Relaxed structures from a DFT study of a free-standing (100) film of 6 cation layers cut from monoclinic (P21/c) HfO2; with 3 H2O taken up on each face per 27 Å² cell

They can include metastable forms, forms that only their symmetry keeps from distorting, and reference structures, such as a clean host or a free molecule. Many lattices were held, and may come from another functional. Learned potentials proposed many of the starting structures, and made any amorphous part.

A film (12 H, 12 Hf and 30 O atoms), relaxed in r2SCAN+rVV10:
54
Lattice="5.1829 0 0 0 5.2489 0 0 0 33.4" pbc="T T F"
H 2.761 2.658 7.023
O 2.091 2.235 7.567
H 2.566 1.481 7.994
H 0.03 2.907 8.287
H 3.743 4.696 8.759
O 3.41 0.328 9.046
O 4.628 3.205 8.996
H 2.149 3.176 9.069
H 5.138 0.627 9.337
O 0.711 0.923 9.89
O 1.961 3.465 9.99
Hf 2.41 0.161 10.802
Hf 0.168 2.806 10.838
O 3.834 1.497 11.667
O 3.941 4.132 11.686
O 1.351 1.572 12.206
O 1.244 4.201 12.194
Hf 4.98 0.27 13.058
Hf 2.788 2.888 13.054
O 4.375 2.063 14.061
O 3.393 4.687 14.067
O 0.802 0.202 14.828
O 1.781 2.827 14.824
Hf 0.207 2 15.835
Hf 2.379 4.624 15.834
O 3.837 0.674 16.685
O 3.93 3.297 16.686
O 1.339 0.78 17.223
O 1.246 3.402 17.222
Hf 2.798 2.078 18.073
Hf 4.97 4.702 18.073
O 4.373 1.249 19.081
O 3.395 3.874 19.083
O 1.783 2.015 19.847
O 0.804 4.638 19.839
Hf 0.196 1.186 20.851
Hf 2.388 3.807 20.852
O 3.939 2.499 21.706
O 3.837 5.124 21.714
O 1.238 2.576 22.242
O 1.343 5.196 22.222
Hf 2.758 1.273 23.082
Hf 5 3.915 23.103
O 4.488 0.553 23.969
O 3.29 3.179 23.999
H 2.52 3.488 24.531
H 4.63 0.823 24.914
O 1.981 0.986 24.921
O 0.829 3.695 24.861
H 1.418 1.685 25.279
H 1.066 4.557 25.253
H 4.72 2.536 26.097
H 3.528 1.569 26.257
O 4.49 1.635 26.377

A film (12 H, 12 Hf and 30 O atoms), relaxed in r2SCAN+rVV10:
54
Lattice="5.1829 0 0 0 5.2489 0 0 0 32.9" pbc="T T F"
O 1.907 2.449 7.025
H 0.945 2.513 7.138
H 2.138 1.548 7.307
H 4.011 2.406 8.119
H 3.661 4.778 8.15
O 3.423 0.393 8.54
O 4.574 3.104 8.48
H 2.04 3.264 8.486
H 5.114 0.6 8.868
O 0.701 0.91 9.399
O 1.898 3.535 9.43
Hf 2.409 0.171 10.298
Hf 0.169 2.813 10.318
O 3.832 1.509 11.159
O 3.935 4.139 11.178
O 1.349 1.586 11.694
O 1.247 4.21 11.686
Hf 4.981 0.278 12.548
Hf 2.789 2.899 12.55
O 4.374 2.066 13.556
O 3.399 4.692 13.563
O 0.807 0.211 14.317
O 1.78 2.836 14.318
Hf 0.208 2.004 15.329
Hf 2.38 4.629 15.328
O 3.84 0.677 16.182
O 3.931 3.302 16.18
O 1.339 0.783 16.715
O 1.248 3.408 16.717
Hf 2.799 2.08 17.569
Hf 4.971 4.705 17.569
O 4.372 1.25 18.58
O 3.399 3.874 18.579
O 1.78 2.017 19.334
O 0.805 4.643 19.342
Hf 0.198 1.183 20.349
Hf 2.39 3.811 20.347
O 3.932 2.5 21.211
O 3.83 5.124 21.203
O 1.244 2.571 21.719
O 1.348 5.201 21.738
Hf 2.77 1.29 22.6
Hf 5.011 3.897 22.579
O 4.479 0.553 23.497
O 3.282 3.175 23.468
H 0.066 0.862 24.028
O 1.756 1.068 24.357
H 3.142 3.445 24.412
O 0.607 3.611 24.418
H 1.522 1.931 24.752
H 1.17 4.313 24.772
H 3.061 5.153 25.601
H 4.251 4.182 25.748
O 3.291 4.25 25.875

A film (12 H, 12 Hf and 30 O atoms), relaxed in r2SCAN+rVV10:
54
Lattice="5.1829 0 0 0 5.2489 0 0 0 34.3" pbc="T T F"
H 1.743 3.284 6.993
O 1.623 2.606 7.663
H 0.716 2.754 8.033
H 3.166 1.082 8.639
H 4.158 3.949 8.968
O 3.405 0.365 9.243
O 4.619 3.116 9.173
H 2.097 3.28 9.24
H 5.139 0.622 9.517
O 0.702 0.923 10.083
O 1.952 3.494 10.187
Hf 2.407 0.18 11.004
Hf 0.161 2.813 11.022
O 3.838 1.508 11.875
O 3.936 4.148 11.869
O 1.358 1.564 12.395
O 1.234 4.194 12.398
Hf 2.788 2.894 13.249
Hf 4.981 0.274 13.256
O 4.379 2.069 14.26
O 3.394 4.689 14.26
O 0.804 0.203 15.026
O 1.786 2.826 15.021
Hf 0.21 2.001 16.032
Hf 2.382 4.625 16.03
O 3.841 0.675 16.88
O 3.933 3.3 16.883
O 1.343 0.78 17.42
O 1.249 3.404 17.417
Hf 2.801 2.079 18.27
Hf 4.973 4.702 18.269
O 4.38 1.252 19.274
O 3.397 3.877 19.279
O 1.79 2.014 20.041
O 0.803 4.634 20.041
Hf 0.202 1.182 21.044
Hf 2.395 3.811 21.051
O 3.949 2.51 21.902
O 3.825 5.141 21.905
O 1.247 2.557 22.431
O 1.345 5.198 22.426
Hf 2.776 1.276 23.297
Hf 5.021 3.892 23.278
O 3.23 3.213 24.112
O 4.48 0.534 24.216
H 0.043 0.835 24.783
O 1.778 1.093 25.057
H 3.084 3.427 25.058
O 0.563 3.592 25.127
H 1.024 2.758 25.333
H 2.02 0.379 25.663
H 4.466 3.958 26.266
O 3.558 4.107 26.636
H 3.438 3.43 27.307
